Relaxed crystal structures

Cu2OCl2 (Fddd), relaxed in r2SCAN:
{"group": "Fddd", "origin": 2, "cell": {"a": 7.832, "b": 9.338, "c": 9.706}, "sites": [["Cu", "16c", 0, 0, 0], ["O", "8a", 0.125, 0.125, 0.125], ["Cl", "16g", 0.125, 0.125, 0.4224]]}

CuFeO2 (P41), relaxed in r2SCAN:
{"group": "P4_1", "cell": {"a": 5.626, "c": 7.043}, "sites": [["Fe", "4a", 0.1738, 0.6768, 0], ["Cu", "4a", 0.2397, 0.0347, 0.6458], ["O", "4a", 0.3514, 0.7947, 0.7971], ["O", "4a", 0.1536, 0.2609, 0.4685]]}

KCuCl3 (Pnma), relaxed in r2SCAN:
{"group": "Pbnm", "cell": {"a": 7.253, "b": 7.019, "c": 9.245}, "sites": [["K", "4c", 1.0043, -0.0172, 0.25], ["Cu", "4b", 0.5, 0, 0], ["Cl", "4c", 0.0562, 0.5176, 0.25], ["Cl", "8d", 0.7964, 0.2642, 0.0309]]}

CuNiCl3 (R-3c), relaxed in r2SCAN:
{"group": "R-3c", "cell": {"a": 6.164, "c": 16.772}, "sites": [["Cu", "6a", 0, 0, 0.25], ["Ni", "6b", 0, 0, 0], ["Cl", "18e", 0.3617, 0, 0.25]]}

NaCuCl3 (Pnma), relaxed in r2SCAN:
{"group": "Pbnm", "cell": {"a": 6.388, "b": 7.33, "c": 8.982}, "sites": [["Na", "4c", 0.9658, 0.1099, 0.25], ["Cu", "4b", 0.5, 0, 0], ["Cl", "4c", 0.113, 0.4855, 0.25], ["Cl", "8d", 0.7097, 0.3419, 0.0532]]}

CuCdO2 (I4/mcm), relaxed in r2SCAN:
{"group": "I4/mcm", "cell": {"a": 5.413, "c": 6.469}, "sites": [["Cd", "4b", 0, 0.5, 0.25], ["Cu", "4c", 0, 0, 0], ["O", "8h", 0.2065, 0.7065, 0]]}
